Relaxed surfaces of CaTh3N4 (Cmmm)

Miller indices refer to the conventional cell with roughly a = 7.2 Å, b = 10.2 Å, c = 3.6 Å. A slab's termination, or an adsorbate's site, needn't be the most stable one. Unless it was free, the lattice is the bulk crystal's, which may come from another functional.

A (010) slab (3 Ca, 12 N and 9 Th atoms), relaxed in r2SCAN+rVV10 with the first 8 atoms held:
24
Lattice="3.6449 0 0 0 7.2293 0 0 0 28.4024" pbc="T T F"
Th 1.822 1.807 12.935
N 0 3.615 12.915
Th 1.822 5.422 12.935
N 0 0 12.956
Th 0 0 15.488
N 1.822 1.724 15.488
Ca 0 3.615 15.488
N 1.822 5.506 15.488
N 0 0 7.915
Th 1.822 1.779 7.88
Th 1.822 5.45 7.88
N 0 3.615 7.994
N 1.822 1.862 10.172
N 1.822 5.367 10.172
Ca 0 0 10.392
Th 0 3.615 10.421
Th 1.822 1.795 18.034
Th 1.822 5.434 18.034
N 0 0 18.087
N 0 3.615 18.288
N 1.822 1.987 20.416
N 1.822 5.242 20.416
Ca 0 0 20.549
Th 0 3.615 20.669

A (201) slab (4 Ca, 16 N and 12 Th atoms), relaxed in r2SCAN+rVV10:
32
Lattice="7.2394 0 0 0.0404 7.2393 0 0 0 23.4384" pbc="T T F"
Th 5.475 1.777 7.928
Th 5.45 5.419 7.878
Th 1.808 5.465 7.928
N 7.201 7.161 7.941
Ca 1.807 1.797 7.988
N 7.157 3.644 8.043
N 3.715 3.694 8.021
N 3.684 7.137 8.043
N 5.416 5.386 10.224
N 5.448 1.79 10.252
N 1.821 5.438 10.252
N 1.8 1.79 10.418
Ca 7.275 7.235 10.447
Th 3.589 0.02 10.467
Th 0.041 3.589 10.467
Th 3.607 3.587 10.481
Th 1.838 1.827 12.958
Th 5.404 1.825 12.971
N 3.645 3.625 13.02
Th 1.855 5.394 12.971
Ca 5.449 5.419 12.991
N 0.029 0.029 13.214
N 7.236 3.624 13.187
N 3.664 7.215 13.187
N 1.73 1.721 15.418
N 5.527 1.77 15.396
N 1.801 5.517 15.396
Ca 3.638 3.618 15.451
Th 7.209 3.637 15.51
N 5.523 5.492 15.497
Th 3.678 7.188 15.51
Th 7.275 7.234 15.56
